Relaxed structures from a DFT study of a vacancy of N next to a vacancy of Si in Si3N4 (P63/m)

They can include metastable forms and reference structures, such as a clean host or a free molecule. Learned potentials proposed many of the starting structures, and made any amorphous part.

A periodic cell (N95Si71, charge -3), relaxed in HSE06:
166
Lattice="0 -13.173 0 11.4082 -6.5865 0 -3.8027 6.5865 11.6245" pbc="T T T"
N 8.59 -15.343 0.725
Si 5.197 -14.759 0.725
Si 2.638 -14.418 0.725
Si 10.008 -14.34 0.725
N 5.233 -12.961 0.726
N 1.379 -11.227 0.724
N 8.943 -11.224 0.728
Si -0.204 -10.512 0.723
Si 7.385 -10.483 0.729
N -0.01 -8.793 0.724
N 4.822 -8.755 0.727
N 7.617 -8.773 0.729
Si 1.578 -8.074 0.726
Si 9.225 -8.109 0.727
Si 6.23 -7.713 0.728
N 1.387 -6.377 0.726
N 9.007 -6.379 0.726
N 5.247 -4.557 0.727
N 1.114 -2.157 0.727
Si 5.962 -5.032 2.119
N 10.397 -17.604 2.17
Si 7.761 -15.848 2.168
N 6.162 -15.145 2.162
N 2.462 -13.399 2.174
N 9.971 -13.388 2.175
Si 5.188 -12.022 2.172
Si 2.227 -11.684 2.169
Si 9.804 -11.656 2.172
N 3.806 -10.974 2.179
N 6.578 -10.979 2.186
Si 4.007 -9.253 2.177
N 2.415 -8.564 2.18
N 10.075 -8.559 2.171
N 6.209 -6.79 2.19
Si 1.414 -5.387 2.182
Si 8.964 -5.424 2.181
N -0.041 -4.401 2.169
N 7.611 -4.383 2.225
Si 0.292 -2.709 2.166
N 2.612 -4.305 2.325
N 8.588 -15.328 3.621
Si 5.376 -14.697 3.629
Si 10.014 -14.334 3.623
N 5.229 -12.96 3.636
N 1.38 -11.229 3.622
N 8.967 -11.214 3.636
Si -0.208 -10.519 3.618
Si 7.395 -10.491 3.635
N -0.017 -8.803 3.626
N 4.823 -8.759 3.634
N 7.618 -8.78 3.636
Si 1.57 -8.104 3.63
Si 9.221 -8.111 3.616
Si 6.233 -7.73 3.625
N 1.352 -6.408 3.644
N 9.023 -6.386 3.633
N 5.174 -4.614 3.637
Si 3.558 -3.932 3.577
N 3.8 -2.188 3.629
Si 2.429 -1.162 3.632
N 0.994 -2.123 3.652
Si 5.187 -12.018 5.084
Si 2.219 -11.658 5.084
N 3.808 -10.976 5.078
N 6.586 -10.99 5.092
Si 4.011 -9.258 5.082
N 2.422 -8.564 5.082
N -1.42 -6.795 5.08
N 6.199 -6.794 5.091
Si 1.407 -5.421 5.061
Si 8.985 -5.435 5.087
Si -1.582 -5.066 5.078
Si 6.003 -5.06 5.067
N 0.006 -4.385 5.086
N 2.806 -4.414 5.124
N 7.607 -4.392 5.099
Si 0.211 -2.668 5.084
Si 7.807 -2.677 5.079
N -1.383 -1.977 5.091
N 6.225 -1.967 5.087
N 2.407 -0.205 5.091
N -1.013 2.165 5.07
N 8.618 -15.342 6.53
N 5.216 -12.967 6.538
N 1.388 -11.201 6.529
N 8.982 -11.205 6.537
Si -0.203 -10.506 6.528
Si 7.397 -10.498 6.543
N 0 -8.782 6.521
N 4.816 -8.76 6.541
N 7.6 -8.783 6.545
Si 1.587 -8.098 6.533
Si 9.192 -8.101 6.54
Si -1.381 -7.745 6.532
Si 6.22 -7.737 6.541
N 1.41 -6.374 6.535
N 9.013 -6.38 6.542
N 5.194 -4.614 6.549
Si 3.603 -3.919 6.543
N 1.01 -2.161 6.545
N 3.803 -2.196 6.548
Si 5.391 -1.524 6.541
Si 2.425 -1.154 6.543
Si 5.176 -12.022 7.995
N 3.801 -10.978 7.976
N 6.588 -11.008 7.992
Si 4 -9.261 7.996
N 2.421 -8.55 7.986
N -1.401 -6.791 7.981
N 6.186 -6.797 7.996
Si 1.389 -5.427 7.987
Si -1.585 -5.072 7.99
Si 6.028 -5.065 7.999
N 0.003 -4.388 7.991
N 2.787 -4.401 8.001
N 7.617 -4.388 8.001
Si 0.207 -2.669 7.996
Si 7.821 -2.672 7.994
N -1.387 -1.984 7.994
N 6.229 -1.974 7.989
N 2.402 -0.206 7.992
Si -2.394 1.163 8.015
Si 2.196 1.525 8.012
N -0.996 2.172 7.95
N -0.003 -8.773 9.442
N 7.586 -8.805 9.445
Si 1.573 -8.107 9.445
Si -1.375 -7.748 9.442
N 1.423 -6.371 9.439
N -2.426 -4.643 9.449
N 5.169 -4.627 9.445
Si 3.595 -3.905 9.45
N 1.019 -2.17 9.445
Si -2.233 -1.519 9.447
N -2.448 0.177 9.434
N 5.221 0.2 9.444
N 1.371 1.973 9.441
N -2.807 4.463 9.426
Si 7.395 -10.519 9.452
N 4.785 -8.743 9.452
Si 6.21 -7.748 9.452
N 3.817 -2.193 9.451
Si 5.421 -1.527 9.463
Si 2.432 -1.145 9.456
Si -0.245 2.656 9.497
N -1.191 2.282 10.75
Si 5.16 -12.011 10.897
N 3.807 -10.969 10.851
N 6.593 -11.018 10.9
Si 3.957 -9.261 10.907
N 2.359 -8.558 10.912
N -1.342 -6.813 10.9
N 6.169 -6.802 10.9
Si 1.386 -5.434 10.903
Si -1.575 -5.097 10.904
Si 6.003 -5.069 10.907
N 0.002 -4.387 10.895
N 2.775 -4.392 10.898
N 7.566 -4.401 10.914
Si 0.204 -2.666 10.901
N -1.389 -1.979 10.897
N 6.274 -1.972 10.909
N 2.407 -0.203 10.891
Si -2.387 1.199 10.895
Si -3.509 3.876 10.912
Si 2.158 1.554 10.96

A periodic cell (N95Si71, charge -2, net moment 1 μB), relaxed in HSE06:
166
Lattice="0 -13.173 0 11.4082 -6.5865 0 -3.8027 6.5865 11.6245" pbc="T T T"
N 8.604 -15.337 0.722
Si 5.219 -14.843 0.723
Si 10.016 -14.326 0.723
N 5.165 -13.068 0.726
N 1.383 -11.178 0.727
N 8.995 -11.187 0.725
Si -0.182 -10.497 0.726
Si 7.383 -10.521 0.726
N -0.003 -8.764 0.725
N 4.824 -8.755 0.73
N 7.611 -8.797 0.729
Si 1.596 -8.092 0.727
Si 9.207 -8.113 0.727
Si 6.231 -7.751 0.73
N 1.438 -6.356 0.726
N 9.023 -6.382 0.727
N 5.183 -4.653 0.727
Si 3.669 -3.726 0.726
N 1.053 -2.363 0.727
N 10.39 -17.567 2.181
Si 7.785 -15.847 2.166
N 6.181 -15.192 2.173
N 9.988 -13.37 2.17
Si 5.128 -12.072 2.161
Si 2.207 -11.722 2.179
Si 9.832 -11.642 2.177
N 3.802 -10.972 2.174
N 6.572 -11.039 2.168
Si 4.011 -9.276 2.176
N 2.437 -8.535 2.177
N 10.043 -8.542 2.188
N 6.212 -6.803 2.185
Si 1.428 -5.39 2.167
Si 8.998 -5.425 2.179
Si 6.015 -5.077 2.176
N 0.018 -4.386 2.195
N 7.608 -4.397 2.179
N 2.819 -4.339 2.157
Si 0.232 -2.655 2.201
N 2.427 -13.336 2.279
N 8.601 -15.338 3.616
Si 5.384 -14.697 3.629
Si 10.011 -14.321 3.619
N 5.245 -12.975 3.643
N 8.983 -11.2 3.628
N 1.381 -11.141 3.647
Si -0.197 -10.481 3.632
Si 7.383 -10.518 3.616
N -0.008 -8.757 3.626
N 4.821 -8.764 3.634
N 7.606 -8.796 3.629
Si 1.595 -8.094 3.623
Si 9.198 -8.108 3.637
Si 6.226 -7.753 3.634
N 1.444 -6.358 3.618
N 9.017 -6.381 3.636
N 5.175 -4.635 3.634
Si 3.6 -3.891 3.631
N 3.805 -2.192 3.622
Si 2.413 -1.116 3.588
N 1.022 -2.188 3.662
Si 5.184 -12.022 5.08
Si 2.204 -11.673 5.069
N 3.802 -10.984 5.089
N 6.587 -10.996 5.085
Si 4.008 -9.27 5.081
N 2.432 -8.543 5.08
N -1.421 -6.792 5.07
N 6.2 -6.799 5.088
Si 1.387 -5.424 5.081
Si 8.99 -5.427 5.086
Si -1.595 -5.067 5.088
Si 6.012 -5.073 5.083
N -0.003 -4.396 5.093
N 2.789 -4.406 5.086
N 7.603 -4.396 5.079
Si 0.215 -2.676 5.095
Si 7.807 -2.677 5.075
N -1.378 -1.971 5.095
N 6.223 -1.98 5.086
N 2.383 -0.219 5.12
N -1.023 2.187 5.084
N 8.62 -15.359 6.519
N 5.224 -12.967 6.541
N 1.377 -11.207 6.54
N 8.98 -11.201 6.538
Si -0.203 -10.497 6.536
Si 7.399 -10.498 6.537
N 0 -8.781 6.526
N 4.818 -8.765 6.538
N 7.605 -8.778 6.542
Si 1.59 -8.104 6.533
Si 9.199 -8.103 6.546
Si -1.388 -7.742 6.528
Si 6.221 -7.745 6.541
N 1.416 -6.378 6.531
N 9.018 -6.376 6.543
N 5.175 -4.621 6.537
Si 3.59 -3.91 6.542
N 3.801 -2.198 6.547
Si 5.39 -1.521 6.536
Si 2.413 -1.159 6.545
N 1.015 -2.19 6.557
Si 5.188 -12.015 7.991
N 3.802 -10.981 7.993
N 6.581 -10.981 7.991
Si 4.005 -9.264 7.991
N 2.424 -8.562 7.983
N -1.422 -6.805 7.955
N 6.186 -6.79 7.991
Si 1.377 -5.437 7.994
Si -1.601 -5.087 8.009
Si 6.013 -5.063 7.991
N -0.004 -4.4 7.996
N 2.785 -4.415 7.993
N 7.604 -4.394 7.98
Si 0.205 -2.687 8.005
Si 7.821 -2.673 7.983
N -1.373 -1.956 7.999
N 6.226 -1.976 7.986
N 2.398 -0.215 8.005
Si -2.412 1.165 7.997
Si 2.209 1.51 7.99
N -1.011 2.182 7.991
Si 7.407 -10.48 9.444
N 7.597 -8.755 9.446
N 4.799 -8.749 9.449
Si 1.582 -8.11 9.442
Si 6.209 -7.734 9.449
N 1.441 -6.389 9.432
N -2.424 -4.555 9.431
N 5.18 -4.615 9.447
Si 5.394 -1.523 9.443
N 5.217 0.206 9.442
N 1.375 1.953 9.444
Si -0.199 2.695 9.445
N -2.78 4.399 9.415
N 0.004 -8.778 9.451
Si -1.388 -7.703 9.487
Si 3.578 -3.933 9.461
N 1.018 -2.181 9.453
N 3.803 -2.211 9.456
Si -2.208 -1.507 9.456
Si 2.422 -1.167 9.452
N -2.36 0.229 9.458
N -1.375 -6.75 10.797
Si 5.196 -12.012 10.898
N 3.806 -10.983 10.895
N 6.587 -10.979 10.895
Si 3.982 -9.261 10.902
N 2.38 -8.605 10.898
N 6.185 -6.783 10.898
Si 1.324 -5.486 10.915
Si -1.597 -5.136 10.899
Si 6.03 -5.055 10.898
N 2.769 -4.454 10.909
N -0.002 -4.386 10.908
N 7.623 -4.386 10.88
Si 0.208 -2.691 10.908
Si 7.838 -2.654 10.877
N 6.24 -1.956 10.892
N -1.367 -1.948 10.902
N 2.409 -0.217 10.901
Si -2.374 1.197 10.91
Si 2.213 1.509 10.901
N -0.983 2.247 10.919

A periodic cell (N95Si71, charge -1), relaxed in HSE06:
166
Lattice="0 -13.173 0 11.4082 -6.5865 0 -3.8027 6.5865 11.6245" pbc="T T T"
Si 7.241 -10.605 0.64
N 7.537 -8.857 0.573
N 8.635 -15.348 0.726
Si 5.402 -14.695 0.744
Si 10.024 -14.309 0.704
N 1.393 -11.185 0.709
N 8.905 -11.231 0.692
Si -0.223 -10.528 0.696
N -0.012 -8.796 0.685
N 4.817 -8.753 0.745
Si 9.161 -8.196 0.664
Si 1.597 -8.132 0.72
Si 6.21 -7.733 0.712
N 8.968 -6.456 0.723
N 1.429 -6.405 0.732
Si 3.583 -3.896 0.737
N 1.043 -2.165 0.742
N 3.806 -2.185 0.73
Si 2.438 -1.134 0.727
N 5.222 -12.977 0.767
N 5.176 -4.573 0.752
N 10.394 -17.619 2.156
Si 7.825 -15.857 2.179
N 6.238 -15.155 2.196
N 2.395 -13.368 2.18
N 9.994 -13.375 2.165
Si 5.173 -12.031 2.215
Si 2.207 -11.645 2.173
Si 9.774 -11.648 2.156
N 3.798 -10.98 2.193
N 6.565 -11.009 2.211
Si 4.008 -9.266 2.189
N 2.419 -8.57 2.185
N 9.994 -8.59 2.153
N 6.208 -6.797 2.177
Si 8.984 -5.47 2.166
Si 1.365 -5.437 2.183
Si 6.02 -5.064 2.183
N -0.028 -4.396 2.159
N 2.769 -4.41 2.177
N 7.62 -4.405 2.17
Si 0.193 -2.677 2.171
N 8.631 -15.354 3.627
Si 10.026 -14.321 3.623
N 1.37 -11.196 3.622
N 8.968 -11.207 3.629
Si -0.218 -10.502 3.615
Si 7.384 -10.503 3.639
N -0.006 -8.784 3.616
N 4.814 -8.754 3.64
N 7.592 -8.786 3.618
Si 1.588 -8.101 3.639
Si 9.189 -8.125 3.62
Si 6.219 -7.739 3.637
N 1.399 -6.378 3.642
N 9.022 -6.398 3.629
N 5.184 -4.619 3.628
Si 3.588 -3.921 3.636
N 0.998 -2.162 3.62
N 3.798 -2.199 3.631
Si 2.416 -1.155 3.629
Si 5.395 -14.706 3.652
N 5.203 -12.981 3.659
Si 5.181 -12.03 5.105
Si 2.21 -11.642 5.074
N 3.807 -10.976 5.092
N 6.582 -11.001 5.104
Si 4.013 -9.255 5.097
N 2.428 -8.55 5.093
N -1.414 -6.782 5.074
N 6.206 -6.787 5.091
Si 1.397 -5.424 5.116
Si 8.99 -5.446 5.083
Si -1.591 -5.055 5.084
Si 6.009 -5.055 5.094
N 0.002 -4.388 5.089
N 2.797 -4.411 5.069
N 7.615 -4.398 5.078
Si 0.21 -2.674 5.084
Si 7.824 -2.679 5.084
N -1.392 -1.998 5.075
N 6.239 -1.974 5.098
N 2.388 -0.194 5.072
N -1.021 2.173 5.073
N 8.664 -15.349 6.518
N 5.207 -12.995 6.546
N 1.375 -11.153 6.51
N 8.976 -11.197 6.545
Si -0.215 -10.478 6.522
N 0.004 -8.771 6.535
N 4.828 -8.749 6.546
Si -1.361 -7.719 6.532
N 9.048 -6.406 6.534
N 5.186 -4.587 6.53
N 1.011 -2.144 6.518
Si 2.42 -1.138 6.533
Si 7.377 -10.517 6.568
N 7.598 -8.786 6.58
Si 1.593 -8.084 6.553
Si 9.218 -8.137 6.551
Si 6.224 -7.716 6.558
N 1.38 -6.383 6.561
Si 3.552 -3.912 6.596
N 3.8 -2.174 6.57
Si 5.401 -1.554 6.576
N 2.715 -4.313 7.931
N 2.299 -0.135 7.949
Si 5.113 -12.077 7.996
N 6.562 -11.073 8.025
N 3.793 -10.955 7.975
Si 4.014 -9.244 7.997
N 2.437 -8.528 8.008
N -1.416 -6.778 7.991
N 6.163 -6.741 8.016
Si 1.473 -5.363 8.019
Si -1.574 -5.047 7.997
Si 6.022 -4.986 7.989
N 0.006 -4.395 8.029
N 7.671 -4.422 7.964
Si 0.302 -2.702 8.001
Si 7.901 -2.715 7.968
N 6.288 -2.104 7.963
N -1.325 -1.991 8
Si -2.377 1.128 7.989
Si 2.188 1.579 7.971
N -0.996 2.186 7.989
N 7.6 -8.798 9.446
N 0.032 -8.731 9.448
Si -1.364 -7.717 9.445
Si 6.228 -7.726 9.442
N 5.348 -4.255 9.449
Si 5.43 -2.463 9.433
Si -2.193 -1.554 9.435
N 4.221 -1.231 9.438
Si 2.469 -0.996 9.438
N 4.928 0.086 9.443
N -2.355 0.177 9.443
N 1.383 2.028 9.443
Si -0.199 2.724 9.441
N -2.731 4.385 9.447
Si 7.383 -10.53 9.453
N 4.833 -8.764 9.451
Si 1.63 -8.035 9.473
N 1.542 -6.305 9.523
N -2.411 -4.598 9.457
N 1.155 -2.155 9.46
N 6.556 -11.09 10.877
N 3.795 -10.969 10.918
Si 4.023 -9.26 10.903
N 2.443 -8.551 10.919
N -1.394 -6.769 10.899
N 6.168 -6.747 10.87
Si -1.528 -5.038 10.892
Si 6.031 -4.995 10.886
N 0.084 -4.361 10.911
N 7.669 -4.423 10.936
Si 0.263 -2.646 10.889
N 6.276 -2.121 10.918
N -1.347 -1.983 10.89
N 2.296 -0.137 10.933
Si -2.378 1.124 10.899
Si 5.107 1.075 10.9
Si 2.185 1.578 10.913
N -0.997 2.184 10.892
Si -3.513 3.871 10.917
Si 1.542 -5.341 10.992

A periodic cell (N95Si71, charge +1, net moment 2 μB), relaxed in HSE06:
166
Lattice="0 -13.173 0 11.4082 -6.5865 0 -3.8027 6.5865 11.6245" pbc="T T T"
N 8.6 -15.313 0.725
Si 5.978 -14.398 0.729
Si 10.033 -14.304 0.727
N 5.265 -12.917 0.719
N 8.961 -11.206 0.727
N 1.383 -11.126 0.744
Si -0.203 -10.485 0.737
Si 7.382 -10.485 0.732
N -0.014 -8.762 0.729
N 7.616 -8.777 0.723
N 4.821 -8.729 0.73
Si 1.588 -8.12 0.732
Si 9.213 -8.111 0.725
Si 6.239 -7.742 0.726
N 1.416 -6.373 0.726
N 9.026 -6.386 0.727
N 5.187 -4.654 0.724
Si 3.531 -4.552 0.73
N 1.054 -2.4 0.72
N 10.379 -17.56 2.184
Si 7.881 -15.888 2.203
N 6.295 -15.117 2.191
N 9.992 -13.368 2.181
N 2.433 -13.327 2.209
Si 5.135 -11.971 2.216
Si 2.201 -11.702 2.188
Si 9.791 -11.643 2.188
N 6.574 -10.987 2.184
N 3.788 -10.939 2.17
Si 4.008 -9.24 2.183
N 2.432 -8.518 2.185
N 10.042 -8.544 2.182
N 6.204 -6.796 2.182
Si 1.298 -5.469 2.213
Si 9.016 -5.447 2.181
Si 6.051 -5.087 2.212
N 2.787 -4.523 2.208
N -0.023 -4.393 2.195
N 7.621 -4.404 2.165
Si 0.217 -2.666 2.195
N 3.81 -2.209 3.524
Si 2.412 -1.119 3.533
N 8.643 -15.355 3.64
Si 5.371 -14.675 3.63
Si 10.037 -14.318 3.639
N 5.234 -12.958 3.633
N 1.377 -11.152 3.645
N 8.969 -11.203 3.643
Si -0.203 -10.492 3.643
Si 7.387 -10.493 3.641
N -0.006 -8.776 3.637
N 4.819 -8.752 3.638
N 7.609 -8.779 3.633
Si 1.588 -8.122 3.646
Si 9.204 -8.106 3.637
Si 6.227 -7.748 3.642
N 9.02 -6.38 3.634
N 5.194 -4.611 3.627
Si 3.608 -3.906 3.636
N 1.038 -2.209 3.637
N 1.37 -6.399 3.654
Si 5.183 -12.015 5.094
Si 2.207 -11.679 5.064
N 3.801 -10.984 5.086
N 6.583 -10.989 5.094
Si 4.01 -9.27 5.086
N 2.429 -8.554 5.097
N -1.414 -6.792 5.087
N 6.199 -6.792 5.088
Si 1.374 -5.433 5.095
Si 8.991 -5.43 5.086
Si -1.595 -5.065 5.097
Si 6.018 -5.071 5.093
N -0.003 -4.394 5.095
N 2.79 -4.421 5.073
N 7.605 -4.393 5.074
Si 0.222 -2.675 5.083
Si 7.811 -2.677 5.083
N -1.37 -1.973 5.086
N 6.222 -1.973 5.067
N 2.394 -0.228 5.075
N -1.023 2.182 5.093
N 8.619 -15.357 6.527
N 5.218 -12.97 6.54
N 1.378 -11.212 6.533
Si -0.202 -10.508 6.54
Si 7.399 -10.499 6.544
N 4.815 -8.76 6.539
N 7.608 -8.781 6.543
Si 1.59 -8.109 6.546
Si 9.202 -8.109 6.535
Si -1.387 -7.751 6.532
Si 6.224 -7.746 6.538
N 1.413 -6.384 6.545
N 9.023 -6.381 6.535
N 5.174 -4.618 6.535
Si 3.589 -3.912 6.531
N 1.022 -2.191 6.544
N 3.803 -2.2 6.516
Si 5.391 -1.522 6.529
Si 2.416 -1.158 6.516
N 8.979 -11.211 6.552
N 0 -8.789 6.568
Si 5.187 -12.018 7.988
N 3.803 -10.978 7.998
N 6.583 -10.994 7.995
Si 4.011 -9.264 7.985
N 2.417 -8.558 8.014
N -1.409 -6.818 7.98
N 6.19 -6.793 7.989
Si 1.379 -5.428 7.987
Si -1.592 -5.09 8.005
Si 6.009 -5.069 7.986
N -0.004 -4.4 8.008
N 2.78 -4.408 7.986
N 7.602 -4.401 7.977
Si 0.211 -2.683 7.991
Si 7.81 -2.686 7.974
N -1.372 -1.973 7.991
N 6.229 -1.975 7.981
N 2.395 -0.21 7.984
Si -2.423 1.153 7.981
Si 2.217 1.51 7.971
N -1.01 2.175 8.007
Si 7.386 -10.495 9.445
N 4.843 -8.771 9.432
Si -1.405 -7.76 9.449
Si 6.239 -7.735 9.436
N -2.431 -4.596 9.45
N 5.168 -4.616 9.437
Si 3.592 -3.9 9.431
N 1.019 -2.174 9.446
N 3.807 -2.19 9.434
Si -2.211 -1.534 9.436
Si 5.399 -1.516 9.432
Si 2.423 -1.16 9.429
N -2.427 0.188 9.426
N 5.219 0.208 9.442
N 1.395 1.982 9.445
Si -0.192 2.67 9.448
N -2.777 4.363 9.42
N 7.606 -8.783 9.451
Si 1.581 -8.086 9.453
N 1.41 -6.37 9.454
N 0.001 -8.783 9.593
N -1.589 -6.697 10.75
Si 5.212 -12.035 10.899
N 3.819 -10.991 10.908
N 6.577 -10.975 10.907
Si 4.082 -9.303 10.871
N 2.495 -8.529 10.887
N 6.191 -6.784 10.894
Si 1.372 -5.375 10.867
Si 5.986 -5.059 10.893
Si -1.604 -5.012 10.931
N 0 -4.364 10.92
N 2.785 -4.391 10.89
N 7.581 -4.394 10.877
Si 7.812 -2.67 10.879
Si 0.215 -2.648 10.904
N -1.373 -1.951 10.899
N 6.237 -1.954 10.886
N 2.399 -0.21 10.89
Si -2.505 1.117 10.867
Si 2.249 1.499 10.862
N -1.016 2.065 10.873

A periodic cell (N95Si71, charge +2, net moment 3 μB), relaxed in HSE06:
166
Lattice="0 -13.173 0 11.4082 -6.5865 0 -3.8027 6.5865 11.6245" pbc="T T T"
N 8.61 -15.336 0.727
Si 5.981 -14.422 0.725
Si 10.042 -14.322 0.729
Si 1.868 -13.959 0.724
N 5.235 -12.94 0.725
N 1.354 -11.241 0.722
N 8.953 -11.214 0.73
Si -0.236 -10.504 0.723
Si 7.383 -10.483 0.729
N -0.01 -8.801 0.728
N 7.593 -8.774 0.724
N 4.82 -8.749 0.726
Si 1.578 -8.117 0.729
Si 9.181 -8.113 0.725
Si 6.217 -7.724 0.724
N 1.343 -6.409 0.731
N 9.02 -6.388 0.725
N 5.358 -4.476 0.724
N 0.97 -2.174 0.725
N 10.382 -17.588 2.178
Si 7.889 -15.895 2.211
N 6.319 -15.089 2.203
N 9.989 -13.384 2.184
N 2.328 -13.333 2.19
Si 5.18 -11.976 2.211
Si 9.788 -11.663 2.18
Si 2.211 -11.568 2.201
N 3.805 -10.957 2.164
N 6.586 -10.992 2.185
Si 4.017 -9.23 2.179
N 2.415 -8.576 2.178
N 10.02 -8.555 2.181
N 6.176 -6.791 2.185
Si 1.331 -5.462 2.18
Si 8.992 -5.454 2.187
Si 6.015 -5.071 2.198
N -0.025 -4.4 2.162
N 7.617 -4.405 2.199
Si 0.163 -2.706 2.212
N 2.77 -4.535 2.288
N 3.797 -2.192 3.489
Si 5.386 -14.677 3.627
Si 10.04 -14.322 3.646
N 5.187 -12.96 3.625
N 1.371 -11.177 3.639
N 8.977 -11.204 3.635
Si -0.225 -10.49 3.636
Si 7.396 -10.492 3.643
N 0 -8.782 3.633
N 4.817 -8.758 3.635
N 7.599 -8.78 3.633
Si 1.593 -8.122 3.642
Si 9.187 -8.108 3.645
Si 6.219 -7.738 3.64
N 1.407 -6.399 3.638
N 9.017 -6.386 3.641
N 5.192 -4.602 3.648
Si 3.606 -3.916 3.638
N 1.013 -2.189 3.622
Si 2.406 -1.172 3.625
N 8.655 -15.364 3.651
Si 5.183 -12.013 5.094
Si 2.215 -11.654 5.082
N 3.804 -10.979 5.073
N 6.586 -11 5.085
Si 4.013 -9.261 5.088
N 2.427 -8.563 5.093
N -1.402 -6.79 5.093
N 6.197 -6.79 5.09
Si 1.403 -5.421 5.082
Si 8.988 -5.432 5.095
Si -1.585 -5.066 5.086
Si 6.018 -5.068 5.102
N 0.009 -4.394 5.075
N 2.803 -4.395 5.107
N 7.608 -4.389 5.094
Si 0.207 -2.68 5.094
Si 7.817 -2.677 5.093
N -1.375 -1.976 5.087
N 6.224 -1.966 5.066
N 2.396 -0.214 5.063
N -1.019 2.178 5.081
N 8.62 -15.339 6.541
N 5.212 -12.97 6.534
N 1.382 -11.205 6.525
N 8.982 -11.209 6.536
Si -0.201 -10.497 6.526
Si 7.398 -10.499 6.537
N 4.818 -8.758 6.537
N 7.607 -8.783 6.54
Si 1.595 -8.1 6.542
Si 9.197 -8.104 6.541
Si -1.379 -7.741 6.544
Si 6.226 -7.741 6.54
N 1.419 -6.376 6.536
N 9.024 -6.378 6.545
N 1.021 -2.175 6.536
N 3.807 -2.193 6.511
Si 5.397 -1.519 6.531
Si 2.423 -1.157 6.529
N 0.005 -8.777 6.564
N 5.19 -4.608 6.553
Si 3.604 -3.912 6.551
Si 5.184 -12.019 7.985
N 3.806 -10.977 7.982
N 6.587 -11.002 7.986
Si 4.014 -9.263 7.983
N 2.421 -8.552 8.009
N -1.405 -6.8 8.01
N 6.201 -6.789 7.993
Si 1.383 -5.424 7.979
Si -1.59 -5.066 7.983
Si 6.024 -5.065 7.999
N 0 -4.392 7.993
N 2.786 -4.409 7.999
N 7.618 -4.392 8.009
Si 0.21 -2.674 7.987
Si 7.814 -2.68 7.984
N -1.374 -1.976 7.99
N 6.23 -1.975 7.985
N 2.397 -0.207 7.979
Si -2.398 1.165 7.996
Si 2.217 1.517 7.974
N -1 2.194 7.97
Si 7.38 -10.489 9.432
N 4.852 -8.78 9.426
Si 1.584 -8.09 9.448
Si -1.396 -7.758 9.448
Si 6.237 -7.736 9.436
N 1.384 -6.372 9.448
N -2.432 -4.59 9.428
N 5.177 -4.615 9.45
Si 3.596 -3.906 9.441
N 1.015 -2.172 9.44
N 3.798 -2.193 9.437
Si -2.209 -1.535 9.439
Si 5.386 -1.522 9.43
Si 2.417 -1.153 9.432
N -2.395 0.189 9.444
N 5.213 0.199 9.436
N 1.394 1.987 9.424
Si -0.193 2.669 9.437
N 7.606 -8.782 9.45
N -2.791 4.401 9.454
N -0.005 -8.78 9.59
N -1.023 2.024 10.775
Si 5.189 -12.041 10.889
N 3.815 -10.992 10.878
N 6.58 -11.003 10.891
Si 4.086 -9.309 10.866
N 2.517 -8.502 10.872
N 6.186 -6.797 10.899
N -1.475 -6.745 10.883
Si 1.377 -5.389 10.864
Si 5.987 -5.077 10.904
Si -1.592 -4.981 10.867
N 0.002 -4.37 10.907
N 2.783 -4.405 10.897
N 7.581 -4.401 10.922
Si 7.77 -2.707 10.864
Si 0.214 -2.643 10.897
N -1.387 -1.989 10.903
N 6.217 -1.97 10.893
N 2.374 -0.206 10.887
Si -2.47 1.122 10.904
Si 2.212 1.515 10.876
